Relaxed structures from a DFT study of the etch step (*O)Si(CH3)3 + HI(g) → (*O)SiI(CH3)2 + CH4(g) (HI replacing CH3) on α-cristobalite SiO2(101) with 2.4 OSiMe3 and 2.4 OH per nm²

They can include metastable forms and reference structures, such as a clean host or a free molecule. Learned potentials proposed many of the starting structures, and made any amorphous part.

A slab (C12H49IO64Si36), relaxed in r2SCAN+rVV10 with the first 40 atoms held:
162
Lattice="12.8567 0 0 -2.0524 12.6918 0 0 0 27.5" pbc="T T F"
H 7.08 2.814 6
H 3.353 5.987 6
H -0.375 9.16 6
H 8.755 12.333 6
H 1.73 0.184 6.474
H 10.859 3.357 6.474
H 7.132 6.53 6.474
H 3.405 9.703 6.474
O 5.86 1.102 7.332
O 2.133 4.275 7.332
O 11.262 7.448 7.332
O 7.535 10.621 7.332
Si 6.589 2.542 7.355
Si 2.862 5.715 7.355
Si -0.866 8.888 7.355
Si 8.264 12.061 7.355
Si 2.254 0.295 7.843
O 9.267 0.518 7.773
Si 11.383 3.467 7.843
O 5.539 3.691 7.773
Si 7.656 6.64 7.843
O 1.812 6.864 7.773
Si 3.929 9.813 7.843
O 10.941 10.037 7.773
O 0 2.816 7.898
O 9.129 5.989 7.898
O 5.402 9.162 7.898
O 1.675 12.335 7.898
Si 5.232 0.017 8.345
O 2.383 1.84 8.29
Si 1.505 3.19 8.345
O 11.512 5.013 8.29
Si 10.634 6.363 8.345
O 7.785 8.186 8.29
Si 6.907 9.536 8.345
O 4.058 11.358 8.29
O 7.806 2.577 8.414
O 4.078 5.75 8.414
O 0.351 8.923 8.414
O 9.481 12.096 8.414
Si 9.103 1.723 8.835
Si 5.377 4.891 8.848
Si 1.648 8.069 8.839
O 10.41 2.671 8.866
O 6.682 5.845 8.866
O 2.957 9.015 8.865
Si 10.778 11.235 8.854
O -0.774 12.19 8.865
O 5.278 0.634 9.836
O 1.521 3.803 9.849
O 10.683 7 9.827
O 6.936 10.147 9.849
O 8.879 1.125 10.311
O 5.182 4.298 10.337
O 1.424 7.487 10.323
O 10.587 10.64 10.344
O 9.602 5.071 11.216
O 2.117 11.41 11.242
Si 4.836 0.19 11.322
O 0.482 1.89 11.298
Si 10.246 6.553 11.313
O 5.867 8.23 11.266
Si 6.506 9.713 11.345
Si 1.118 3.374 11.356
O 11.091 0.578 11.654
O 7.37 3.773 11.746
O 3.625 6.932 11.664
Si 9.595 1.167 11.753
Si 5.857 4.328 11.806
Si 2.132 7.527 11.771
O -0.111 10.098 11.792
Si -1.62 10.671 11.828
O 3.729 1.222 11.881
O 9.135 7.575 11.878
O 5.4 10.73 11.944
O 0.017 4.384 11.979
O 6.108 0.239 12.312
Si 12.547 0.884 12.292
O 9.684 2.677 12.331
O 2.408 3.434 12.325
Si 8.873 4.072 12.264
O 11.526 6.601 12.291
Si 5.091 7.229 12.274
Si 1.389 10.424 12.306
O 5.902 5.838 12.396
O 2.209 9.03 12.371
O 7.766 9.754 12.351
O -1.554 12.184 12.403
O 8.722 0.25 12.741
Si 3.631 2.514 12.849
O 4.991 3.388 12.786
O 1.273 6.599 12.762
O 10.343 9.751 12.807
Si -0.09 5.738 12.862
Si 9.002 8.85 12.87
Si 5.313 12.071 12.851
O 12.448 1.487 13.794
O 8.923 4.682 13.765
O 5.016 7.839 13.777
O 1.429 11.056 13.8
H 12.063 2.361 13.911
H 8.481 5.52 13.934
H 4.659 8.727 13.885
H 1.075 11.941 13.932
O 3.379 1.995 14.348
O -0.309 5.4 14.418
O 8.751 8.308 14.355
H 0.011 8.483 14.447
O 5.133 11.701 14.404
H 7.619 2.147 14.653
H 11.171 8.206 14.84
H 5.931 1.725 14.95
H 3.827 4.973 15.224
C -0.671 8.132 15.227
H 9.864 0.305 15.283
H 6.53 9.973 15.282
C 6.936 1.688 15.374
H 0.912 3.614 15.403
H 6.818 6.083 15.372
H 2.229 6.834 15.571
H 5.218 3.995 15.69
Si -0.2 6.41 15.745
Si 5.417 12.636 15.763
Si 3.162 2.657 15.864
C 4.178 4.219 15.933
Si 8.093 8.137 15.868
H 5.678 8.619 16.014
H 0.816 1.977 16.05
C 1.346 2.928 16.131
H 8.393 5.635 16.063
C 7.581 6.363 16.106
H -0.578 8.828 16.064
C 6.591 9.211 16.059
C 7.238 12.69 16.161
H 6.953 2.313 16.271
C 1.553 6.516 16.369
H 7.641 11.742 16.515
H 10.517 5.609 16.688
H 1.923 5.581 16.788
H 3.373 11.744 16.81
H 9.467 0.746 16.94
H 4.157 4.663 16.932
H 9.696 9.683 16.937
H 3.295 0.45 16.965
C 11.552 5.646 17.03
H 6.616 9.715 17.026
H 4.827 1.312 17.131
C 3.746 1.432 17.129
H 1.164 3.331 17.131
H 7.113 6.268 17.09
C 9.356 8.662 17.129
C 4.414 11.853 17.119
H 11.87 4.619 17.224
H 1.584 7.275 17.157
H 10.231 8.016 17.155
H 4.792 10.858 17.356
H 4.03 7.119 17.572
H 11.58 6.191 17.976
H 4.433 12.446 18.036
H 3.445 1.765 18.126
H 8.896 8.646 18.122
I 4.583 7.354 19.072

A slab (C12H49IO64Si36), relaxed in r2SCAN+rVV10 with the first 40 atoms held:
162
Lattice="12.8567 0 0 -2.0524 12.6918 0 0 0 27.5" pbc="T T F"
H 7.08 2.814 6
H 3.353 5.987 6
H -0.375 9.16 6
H 8.755 12.333 6
H 1.73 0.184 6.474
H 10.859 3.357 6.474
H 7.132 6.53 6.474
H 3.405 9.703 6.474
O 5.86 1.102 7.332
O 2.133 4.275 7.332
O 11.262 7.448 7.332
O 7.535 10.621 7.332
Si 6.589 2.542 7.355
Si 2.862 5.715 7.355
Si -0.866 8.888 7.355
Si 8.264 12.061 7.355
Si 2.254 0.295 7.843
O 9.267 0.518 7.773
Si 11.383 3.467 7.843
O 5.539 3.691 7.773
Si 7.656 6.64 7.843
O 1.812 6.864 7.773
Si 3.929 9.813 7.843
O 10.941 10.037 7.773
O 0 2.816 7.898
O 9.129 5.989 7.898
O 5.402 9.162 7.898
O 1.675 12.335 7.898
Si 5.232 0.017 8.345
O 2.383 1.84 8.29
Si 1.505 3.19 8.345
O 11.512 5.013 8.29
Si 10.634 6.363 8.345
O 7.785 8.186 8.29
Si 6.907 9.536 8.345
O 4.058 11.358 8.29
O 7.806 2.577 8.414
O 4.078 5.75 8.414
O 0.351 8.923 8.414
O 9.481 12.096 8.414
Si 9.104 1.722 8.836
Si 5.376 4.892 8.846
Si 1.649 8.069 8.838
O 10.41 2.672 8.866
O 6.682 5.844 8.866
O 2.957 9.016 8.865
Si 10.778 11.235 8.854
O -0.774 12.19 8.865
O 5.284 0.633 9.838
O 10.676 6.997 9.83
O 6.942 10.149 9.846
O 1.513 3.8 9.853
O 8.885 1.123 10.312
O 5.175 4.294 10.332
O 1.428 7.486 10.321
O 10.587 10.64 10.344
O 9.628 5.054 11.225
O 2.13 11.392 11.225
Si 4.846 0.172 11.321
O 0.495 1.88 11.306
Si 10.261 6.541 11.32
O 5.901 8.206 11.253
Si 6.521 9.695 11.338
Si 1.129 3.364 11.364
O 3.643 6.938 11.647
O 11.099 0.577 11.66
O 7.38 3.767 11.708
Si 9.598 1.154 11.755
Si 5.866 4.315 11.793
Si 2.146 7.521 11.763
O -0.105 10.094 11.779
Si -1.614 10.664 11.825
O 3.738 1.195 11.893
O 9.149 7.55 11.909
O 5.403 10.698 11.938
O 0.032 4.36 12.018
O 6.118 0.211 12.312
Si 12.556 0.877 12.299
O 9.673 2.66 12.349
O 2.433 3.42 12.315
Si 8.872 4.06 12.258
O 11.552 6.591 12.283
Si 5.109 7.218 12.264
O 7.785 9.747 12.337
Si 1.395 10.416 12.294
O 5.908 5.821 12.394
O 2.212 9.021 12.373
O -1.549 12.174 12.408
O 8.731 0.22 12.734
O 1.301 6.578 12.75
Si 3.651 2.498 12.846
O 5.017 3.361 12.774
O 10.356 9.739 12.806
Si 5.323 12.038 12.844
Si -0.07 5.734 12.874
Si 9.012 8.844 12.878
O 12.459 1.476 13.804
O 8.885 4.673 13.759
O 5.036 7.832 13.764
O 1.434 11.062 13.782
H 12.085 2.354 13.919
H 8.45 5.517 13.908
H 4.658 8.71 13.881
H 1.062 11.94 13.908
H 0.064 8.527 14.349
O 3.405 1.995 14.352
O -0.289 5.444 14.442
O 8.739 8.335 14.369
O 5.152 11.655 14.396
H 7.712 2.091 14.659
H 11.25 8.263 14.842
H 6.019 1.704 14.97
H 3.973 4.947 15.186
C -0.573 8.203 15.177
H 9.913 0.227 15.265
C 7.027 1.643 15.384
H 0.988 3.666 15.397
H 2.357 6.823 15.377
H 6.393 9.833 15.44
H 7.047 5.988 15.623
H 5.319 3.935 15.706
Si -0.072 6.498 15.727
Si 5.462 12.576 15.755
Si 3.22 2.67 15.865
C 4.282 4.201 15.922
Si 8.178 8.158 15.917
H -0.435 8.929 15.982
H 0.862 2.043 16.076
C 1.411 2.986 16.137
H 8.735 5.699 16.083
H 5.724 8.338 16.083
C 7.294 12.556 16.126
C 7.875 6.349 16.242
C 1.717 6.579 16.228
C 6.557 9.036 16.166
H 7.064 2.262 16.285
H 7.672 11.562 16.371
H 2.077 5.651 16.669
H 9.702 9.893 16.808
H 3.411 11.728 16.81
H 4.255 4.678 16.905
H 10.693 5.825 16.885
H 3.312 0.456 16.961
H 9.568 0.537 16.961
H 1.844 7.373 16.97
H 4.863 1.287 17.115
C 3.784 1.428 17.125
H 1.24 3.412 17.13
C 11.757 5.825 17.123
H 10.366 8.29 17.108
C 9.443 8.867 17.085
C 4.454 11.816 17.118
H 6.532 9.473 17.167
H 12.047 4.795 17.34
H 7.56 6.23 17.283
H 4.813 10.815 17.357
H -0.959 6.412 18.035
H 4.487 12.41 18.035
H 3.502 1.763 18.127
H 9.035 8.888 18.099
H 7.537 11.505 18.612
I 7.27 11.053 20.139

A slab (C12H49IO64Si36), relaxed in r2SCAN+rVV10 with the first 40 atoms held:
162
Lattice="12.8567 0 0 -2.0524 12.6918 0 0 0 27.5" pbc="T T F"
H 7.08 2.814 6
H 3.353 5.987 6
H -0.375 9.16 6
H 8.755 12.333 6
H 1.73 0.184 6.474
H 10.859 3.357 6.474
H 7.132 6.53 6.474
H 3.405 9.703 6.474
O 5.86 1.102 7.332
O 2.133 4.275 7.332
O 11.262 7.448 7.332
O 7.535 10.621 7.332
Si 6.589 2.542 7.355
Si 2.862 5.715 7.355
Si -0.866 8.888 7.355
Si 8.264 12.061 7.355
Si 2.254 0.295 7.843
O 9.267 0.518 7.773
Si 11.383 3.467 7.843
O 5.539 3.691 7.773
Si 7.656 6.64 7.843
O 1.812 6.864 7.773
Si 3.929 9.813 7.843
O 10.941 10.037 7.773
O 0 2.816 7.898
O 9.129 5.989 7.898
O 5.402 9.162 7.898
O 1.675 12.335 7.898
Si 5.232 0.017 8.345
O 2.383 1.84 8.29
Si 1.505 3.19 8.345
O 11.512 5.013 8.29
Si 10.634 6.363 8.345
O 7.785 8.186 8.29
Si 6.907 9.536 8.345
O 4.058 11.358 8.29
O 7.806 2.577 8.414
O 4.078 5.75 8.414
O 0.351 8.923 8.414
O 9.481 12.096 8.414
Si 9.103 1.723 8.835
Si 5.377 4.892 8.848
Si 1.648 8.069 8.839
O 10.41 2.671 8.866
O 6.682 5.845 8.866
O 2.957 9.015 8.865
Si 10.778 11.235 8.854
O -0.774 12.19 8.865
O 5.281 0.635 9.836
O 10.681 7 9.827
O 6.938 10.148 9.848
O 1.518 3.802 9.85
O 8.88 1.125 10.311
O 5.182 4.297 10.336
O 1.424 7.486 10.323
O 10.588 10.64 10.344
O 9.613 5.067 11.219
O 2.124 11.406 11.236
Si 4.841 0.186 11.321
O 0.486 1.888 11.302
Si 10.252 6.55 11.315
O 5.879 8.224 11.264
Si 6.512 9.709 11.344
Si 1.122 3.371 11.359
O 11.093 0.578 11.651
O 7.374 3.775 11.736
O 3.632 6.934 11.654
Si 9.597 1.163 11.753
Si 5.86 4.325 11.803
Si 2.137 7.526 11.767
O -0.108 10.099 11.787
Si -1.618 10.669 11.827
O 3.733 1.213 11.885
O 9.14 7.568 11.887
O 5.403 10.72 11.946
O 0.024 4.379 11.992
O 6.113 0.231 12.31
Si 12.548 0.882 12.293
O 9.683 2.672 12.335
O 2.417 3.43 12.322
Si 8.875 4.069 12.262
O 11.536 6.6 12.287
Si 5.096 7.227 12.27
O 7.774 9.752 12.347
Si 1.392 10.423 12.301
O 5.901 5.833 12.398
O 2.211 9.028 12.37
O -1.553 12.182 12.404
O 8.727 0.242 12.739
Si 3.638 2.509 12.848
O 5 3.378 12.782
O 1.284 6.594 12.76
O 10.349 9.747 12.807
Si -0.082 5.739 12.865
Si 9.007 8.848 12.873
Si 5.318 12.063 12.851
O 12.446 1.484 13.796
O 8.918 4.679 13.763
O 5.016 7.839 13.772
O 1.435 11.058 13.794
H 12.05 2.352 13.912
H 8.477 5.517 13.931
H 4.675 8.733 13.878
H 1.096 11.949 13.924
O 3.387 1.992 14.349
O -0.304 5.417 14.426
O 8.749 8.315 14.359
H 0.014 8.505 14.431
O 5.138 11.69 14.403
H 7.654 2.126 14.655
H 11.182 8.223 14.851
H 5.961 1.727 14.953
H 3.865 4.975 15.205
C -0.654 8.155 15.223
H 9.88 0.277 15.304
H 6.491 9.938 15.315
C 6.965 1.677 15.376
H 0.938 3.641 15.397
H 6.864 6.056 15.414
H 2.263 6.857 15.528
H 5.247 3.985 15.674
Si -0.169 6.437 15.743
Si 5.425 12.619 15.765
Si 3.18 2.667 15.861
C 4.209 4.221 15.918
Si 8.107 8.136 15.878
H 0.83 2.005 16.046
H 5.681 8.545 16.024
C 1.366 2.953 16.127
H 8.462 5.639 16.069
C 7.639 6.352 16.129
H -0.551 8.855 16.055
C 6.575 9.166 16.08
C 7.245 12.648 16.172
H 6.991 2.303 16.273
C 1.596 6.546 16.337
H 7.635 11.687 16.505
H 1.968 5.613 16.758
H 10.567 5.655 16.751
H 3.369 11.747 16.803
H 4.196 4.669 16.915
H 9.685 9.725 16.923
H 3.298 0.47 16.989
H 9.477 0.682 16.97
H 4.84 1.319 17.128
C 3.76 1.449 17.136
H 1.186 3.359 17.126
C 11.612 5.691 17.062
H 7.194 6.252 17.124
H 1.636 7.312 17.118
C 9.367 8.699 17.127
H 6.584 9.654 17.056
C 4.41 11.843 17.116
H 10.256 8.072 17.154
H 11.931 4.665 17.262
H 4.777 10.843 17.348
H 3.978 7.128 17.627
H 11.67 6.249 17.999
H 4.434 12.432 18.035
H 3.474 1.8 18.131
H 8.914 8.683 18.122
I 4.601 7.252 19.113

A slab (C12H49IO64Si36), relaxed in r2SCAN+rVV10 with the first 40 atoms held:
162
Lattice="12.8567 0 0 -2.0524 12.6918 0 0 0 27.5" pbc="T T F"
H 7.08 2.814 6
H 3.353 5.987 6
H -0.375 9.16 6
H 8.755 12.333 6
H 1.73 0.184 6.474
H 10.859 3.357 6.474
H 7.132 6.53 6.474
H 3.405 9.703 6.474
O 5.86 1.102 7.332
O 2.133 4.275 7.332
O 11.262 7.448 7.332
O 7.535 10.621 7.332
Si 6.589 2.542 7.355
Si 2.862 5.715 7.355
Si -0.866 8.888 7.355
Si 8.264 12.061 7.355
Si 2.254 0.295 7.843
O 9.267 0.518 7.773
Si 11.383 3.467 7.843
O 5.539 3.691 7.773
Si 7.656 6.64 7.843
O 1.812 6.864 7.773
Si 3.929 9.813 7.843
O 10.941 10.037 7.773
O 0 2.816 7.898
O 9.129 5.989 7.898
O 5.402 9.162 7.898
O 1.675 12.335 7.898
Si 5.232 0.017 8.345
O 2.383 1.84 8.29
Si 1.505 3.19 8.345
O 11.512 5.013 8.29
Si 10.634 6.363 8.345
O 7.785 8.186 8.29
Si 6.907 9.536 8.345
O 4.058 11.358 8.29
O 7.806 2.577 8.414
O 4.078 5.75 8.414
O 0.351 8.923 8.414
O 9.481 12.096 8.414
Si 9.103 1.723 8.835
Si 5.377 4.891 8.848
Si 1.648 8.069 8.839
O 10.41 2.671 8.866
O 6.682 5.845 8.866
O 2.957 9.015 8.865
Si 10.778 11.235 8.854
O -0.774 12.19 8.865
O 5.279 0.635 9.836
O 1.521 3.802 9.85
O 10.682 6.999 9.828
O 6.937 10.148 9.848
O 8.879 1.124 10.311
O 5.183 4.298 10.337
O 1.423 7.486 10.322
O 10.587 10.64 10.344
O 9.601 5.072 11.217
O 2.115 11.411 11.24
Si 4.835 0.191 11.322
O 0.48 1.89 11.299
Si 10.245 6.553 11.314
O 5.868 8.23 11.262
Si 6.507 9.713 11.344
Si 1.117 3.374 11.356
O 11.09 0.576 11.656
O 7.369 3.773 11.749
O 3.626 6.932 11.661
Si 9.595 1.166 11.753
Si 5.857 4.329 11.806
Si 2.132 7.527 11.769
O -0.113 10.098 11.791
Si -1.621 10.671 11.828
O 3.729 1.223 11.881
O 9.135 7.575 11.881
O 5.399 10.73 11.94
O 0.016 4.384 11.98
O 6.107 0.237 12.313
Si 12.546 0.884 12.293
O 9.685 2.677 12.329
O 2.406 3.433 12.326
Si 8.873 4.072 12.265
O 11.524 6.6 12.293
Si 5.091 7.231 12.271
Si 1.388 10.424 12.303
O 5.901 5.839 12.396
O 2.21 9.031 12.368
O 7.765 9.755 12.351
O -1.554 12.184 12.403
O 8.72 0.251 12.741
Si 3.631 2.515 12.849
O 4.99 3.39 12.787
O 1.273 6.6 12.761
O 10.342 9.751 12.808
Si -0.09 5.738 12.862
Si 9.001 8.851 12.872
Si 5.313 12.069 12.851
O 12.447 1.488 13.795
O 8.926 4.68 13.766
O 5.017 7.845 13.772
O 1.428 11.057 13.796
H 12.066 2.363 13.911
H 8.476 5.512 13.94
H 4.666 8.736 13.877
H 1.074 11.942 13.929
O 3.38 1.996 14.349
O -0.308 5.402 14.42
O 8.747 8.313 14.357
H 0.003 8.487 14.447
O 5.134 11.692 14.401
H 7.624 2.131 14.652
H 11.166 8.202 14.845
H 5.936 1.716 14.954
H 3.849 4.968 15.224
C -0.675 8.133 15.228
H 9.864 0.324 15.303
H 6.501 9.951 15.3
C 6.941 1.676 15.375
H 0.922 3.623 15.405
H 6.836 6.065 15.372
H 2.233 6.84 15.56
H 5.232 3.985 15.705
Si -0.194 6.413 15.746
Si 5.418 12.623 15.764
Si 3.167 2.657 15.865
C 4.19 4.214 15.938
Si 8.091 8.131 15.87
H 5.672 8.578 16.023
H 0.819 1.985 16.052
C 1.353 2.935 16.133
H 8.413 5.631 16.068
C 7.596 6.352 16.106
H -0.583 8.829 16.065
C 6.575 9.185 16.071
C 7.238 12.67 16.166
H 6.962 2.302 16.271
C 1.561 6.524 16.363
H 7.645 11.709 16.48
H 10.529 5.608 16.702
H 1.935 5.592 16.784
H 3.371 11.732 16.802
H 4.162 4.66 16.936
H 9.669 9.695 16.95
H 3.296 0.447 16.966
H 9.461 0.693 16.977
C 11.566 5.651 17.038
H 6.597 9.68 17.043
H 4.83 1.306 17.13
C 3.749 1.428 17.129
H 1.173 3.337 17.134
H 7.126 6.258 17.09
H 1.593 7.288 17.146
H 10.237 8.037 17.148
C 9.35 8.666 17.132
C 4.41 11.84 17.116
H 11.89 4.626 17.236
H 4.786 10.845 17.354
H 4.001 7.139 17.591
H 11.597 6.201 17.982
H 4.426 12.432 18.034
H 3.451 1.763 18.127
H 8.895 8.63 18.126
I 4.572 7.319 19.093

A slab (C11H45IO64Si36), relaxed in r2SCAN+rVV10 with the first 40 atoms held:
157
Lattice="12.8567 0 0 -2.0524 12.6918 0 0 0 27.5" pbc="T T F"
H 7.08 2.814 6
H 3.353 5.987 6
H -0.375 9.16 6
H 8.755 12.333 6
H 1.73 0.184 6.474
H 10.859 3.357 6.474
H 7.132 6.53 6.474
H 3.405 9.703 6.474
O 5.86 1.102 7.332
O 2.133 4.275 7.332
O 11.262 7.448 7.332
O 7.535 10.621 7.332
Si 6.589 2.542 7.355
Si 2.862 5.715 7.355
Si -0.866 8.888 7.355
Si 8.264 12.061 7.355
Si 2.254 0.295 7.843
O 9.267 0.518 7.773
Si 11.383 3.467 7.843
O 5.539 3.691 7.773
Si 7.656 6.64 7.843
O 1.812 6.864 7.773
Si 3.929 9.813 7.843
O 10.941 10.037 7.773
O 0 2.816 7.898
O 9.129 5.989 7.898
O 5.402 9.162 7.898
O 1.675 12.335 7.898
Si 5.232 0.017 8.345
O 2.383 1.84 8.29
Si 1.505 3.19 8.345
O 11.512 5.013 8.29
Si 10.634 6.363 8.345
O 7.785 8.186 8.29
Si 6.907 9.536 8.345
O 4.058 11.358 8.29
O 7.806 2.577 8.414
O 4.078 5.75 8.414
O 0.351 8.923 8.414
O 9.481 12.096 8.414
Si 9.102 1.722 8.831
Si 5.378 4.889 8.848
Si 1.649 8.068 8.843
Si 10.779 11.238 8.848
O 10.409 2.671 8.866
O 6.679 5.848 8.866
O 2.956 9.017 8.864
O -0.774 12.192 8.865
O 5.287 0.652 9.827
O 1.522 3.822 9.839
O 10.692 6.992 9.829
O 6.907 10.128 9.863
O 8.868 1.111 10.299
O 5.204 4.269 10.329
O 1.442 7.484 10.329
O 10.586 10.648 10.339
O 9.519 5.139 11.249
Si 4.836 0.237 11.317
O 0.424 1.944 11.273
Si 1.081 3.418 11.34
Si 10.221 6.591 11.317
O 2.141 11.448 11.254
O 5.817 8.308 11.396
Si 6.481 9.778 11.388
O 11.08 0.547 11.626
Si 9.607 1.195 11.726
O 3.618 6.933 11.723
O 3.707 1.269 11.837
O 7.359 3.73 11.824
Si 5.854 4.317 11.809
Si 2.129 7.55 11.789
O 9.136 7.673 11.822
O -0.093 10.136 11.762
Si -1.592 10.719 11.806
O -0.01 4.45 11.935
O 5.428 10.85 11.978
O 9.764 2.725 12.227
O 6.094 0.33 12.32
Si 12.526 0.907 12.259
O 2.357 3.462 12.327
Si 8.874 4.074 12.285
O 5.932 5.843 12.345
O 11.479 6.634 12.323
Si 5.083 7.222 12.338
Si 1.402 10.455 12.303
O 2.207 9.06 12.357
O 7.771 9.831 12.368
O -1.52 12.239 12.36
O 8.714 0.372 12.774
Si 3.584 2.538 12.829
O 4.937 3.427 12.795
O 1.237 6.649 12.779
Si 9.027 8.93 12.823
O 10.366 9.827 12.809
Si -0.117 5.775 12.862
Si 5.307 12.186 12.886
O 12.396 1.494 13.764
O 8.989 4.597 13.812
O 1.404 11.089 13.797
H 11.968 2.347 13.884
O 4.982 7.788 13.854
H 1.069 11.984 13.912
H 8.346 5.212 14.183
O 3.303 1.981 14.313
O 8.831 8.363 14.326
O -0.323 5.384 14.407
O 5.122 11.903 14.456
H 7.444 2.367 14.572
H 5.264 7.196 14.563
H 0.116 8.429 14.585
H 11.23 8.253 14.79
H 5.786 1.874 14.917
H 3.482 4.969 15.108
H 5.961 9.427 15.142
H 9.863 0.436 15.256
C 6.797 1.906 15.323
C -0.666 8.101 15.276
H 0.708 3.48 15.395
H 7.187 10.654 15.438
H 4.952 4.102 15.558
Si 7.435 0.213 15.764
Si 3.01 2.642 15.818
C 3.91 4.273 15.835
Si -0.342 6.338 15.778
Si 8.151 8.487 15.796
C 6.787 9.703 15.794
H 0.704 1.815 15.98
H 2.09 6.727 15.967
C 1.182 2.79 16.094
H -0.612 8.764 16.143
C 9.253 0.417 16.163
H 6.801 2.563 16.198
I 7.113 6.264 16.324
H 10.239 5.577 16.403
C 1.31 6.345 16.63
H 9.392 1.383 16.658
H 3.89 4.76 16.812
H 6.41 9.846 16.807
H 7.598 12.341 16.828
H 3.32 0.464 16.939
C 11.225 5.564 16.872
H 9.901 9.767 16.906
H 3.451 11.881 16.921
H 11.489 4.516 17.04
H 1.616 5.368 16.996
C 3.679 1.482 17.104
H 4.767 1.457 17.12
H 0.987 3.144 17.11
C 9.4 8.817 17.114
H 10.156 8.038 17.18
C 4.476 12.134 17.196
H 1.255 7.022 17.488
H 4.966 11.215 17.519
H 11.152 6.046 17.85
H 6.493 0.116 18.055
H 3.337 1.793 18.095
H 8.896 8.895 18.08

A slab (C11H45IO64Si36), relaxed in r2SCAN+rVV10 with the first 40 atoms held:
157
Lattice="12.8567 0 0 -2.0524 12.6918 0 0 0 27.5" pbc="T T F"
H 7.08 2.814 6
H 3.353 5.987 6
H -0.375 9.16 6
H 8.755 12.333 6
H 1.73 0.184 6.474
H 10.859 3.357 6.474
H 7.132 6.53 6.474
H 3.405 9.703 6.474
O 5.86 1.102 7.332
O 2.133 4.275 7.332
O 11.262 7.448 7.332
O 7.535 10.621 7.332
Si 6.589 2.542 7.355
Si 2.862 5.715 7.355
Si -0.866 8.888 7.355
Si 8.264 12.061 7.355
Si 2.254 0.295 7.843
O 9.267 0.518 7.773
Si 11.383 3.467 7.843
O 5.539 3.691 7.773
Si 7.656 6.64 7.843
O 1.812 6.864 7.773
Si 3.929 9.813 7.843
O 10.941 10.037 7.773
O 0 2.816 7.898
O 9.129 5.989 7.898
O 5.402 9.162 7.898
O 1.675 12.335 7.898
Si 5.232 0.017 8.345
O 2.383 1.84 8.29
Si 1.505 3.19 8.345
O 11.512 5.013 8.29
Si 10.634 6.363 8.345
O 7.785 8.186 8.29
Si 6.907 9.536 8.345
O 4.058 11.358 8.29
O 7.806 2.577 8.414
O 4.078 5.75 8.414
O 0.351 8.923 8.414
O 9.481 12.096 8.414
Si 9.104 1.722 8.836
Si 5.376 4.892 8.845
Si 1.648 8.07 8.836
O 10.41 2.673 8.866
O 6.682 5.844 8.866
O 2.958 9.015 8.865
Si 10.779 11.235 8.854
O -0.774 12.19 8.865
O 5.287 0.629 9.839
O 10.666 6.996 9.833
O 6.941 10.153 9.844
O 1.516 3.801 9.852
O 8.891 1.122 10.313
O 5.175 4.292 10.329
O 1.422 7.482 10.316
O 10.596 10.637 10.345
O 9.655 5.037 11.234
O 5.93 8.187 11.235
O 2.156 11.373 11.222
Si 4.865 0.156 11.323
O 0.52 1.862 11.293
Si 10.285 6.524 11.328
Si 6.533 9.682 11.334
Si 1.147 3.349 11.363
O 3.66 6.932 11.6
O 11.114 0.581 11.653
O 7.392 3.766 11.682
Si 2.16 7.503 11.748
Si 9.609 1.141 11.756
Si 5.876 4.305 11.785
O -0.086 10.093 11.772
Si -1.595 10.661 11.823
O 3.756 1.17 11.909
O 0.047 4.329 12.035
O 9.175 7.517 11.959
O 5.413 10.665 11.96
Si 5.118 7.206 12.236
O 6.144 0.191 12.306
Si 12.572 0.874 12.294
O 2.458 3.404 12.303
Si 8.878 4.047 12.255
O 11.591 6.575 12.268
O 7.809 9.731 12.318
Si 1.416 10.401 12.292
O 9.667 2.643 12.362
O 5.915 5.81 12.391
O 2.223 8.999 12.369
O -1.541 12.168 12.41
O 8.755 0.186 12.724
O 1.339 6.54 12.733
Si 3.671 2.484 12.848
O 5.04 3.343 12.767
O 10.38 9.728 12.804
Si -0.042 5.713 12.877
Si 9.035 8.845 12.876
Si 5.341 12.017 12.854
O 5.023 7.837 13.729
O 12.483 1.484 13.794
O 8.866 4.669 13.754
H 4.599 8.696 13.825
O 1.468 11.04 13.781
H 12.112 2.364 13.909
H 8.471 5.538 13.865
H 1.115 11.925 13.917
H 0.103 8.491 14.246
O 3.426 1.996 14.357
O -0.261 5.446 14.447
O 8.736 8.375 14.387
O 5.17 11.648 14.408
H 7.716 2.087 14.625
H 11.31 8.279 14.832
H 6.026 1.695 14.949
C -0.498 8.213 15.116
H 4.028 4.946 15.176
H 9.941 0.223 15.272
H 2.426 6.82 15.297
C 7.036 1.646 15.359
H 1.03 3.699 15.406
H 6.342 9.833 15.498
H 5.365 3.918 15.692
H 7.191 5.937 15.713
Si -0.003 6.525 15.71
Si 5.489 12.589 15.758
Si 3.252 2.679 15.869
C 4.333 4.2 15.913
Si 8.137 8.175 15.895
H -0.318 8.967 15.885
H 5.704 8.256 15.968
H 0.891 2.076 16.083
C 1.448 3.013 16.144
H 8.925 5.803 16.062
C 7.311 12.572 16.134
C 1.8 6.602 16.165
C 6.496 8.981 16.159
H 7.075 2.278 16.25
C 8.022 6.369 16.284
H 7.689 11.59 16.424
H 2.16 5.683 16.625
H 3.45 11.71 16.835
H 4.316 4.68 16.895
H 1.943 7.413 16.885
H 3.324 0.471 16.976
H 9.575 0.564 16.962
H 10.799 5.938 16.978
H 4.887 1.283 17.115
C 3.81 1.438 17.132
H 1.282 3.44 17.136
C 4.489 11.848 17.139
C 11.873 5.893 17.154
H 6.422 9.32 17.192
H 7.788 6.239 17.343
H -0.719 4.855 17.365
H 4.883 10.872 17.423
I 9.691 9.255 17.502
H -0.776 6.487 18.047
H 4.5 12.483 18.027
H 3.538 1.782 18.134
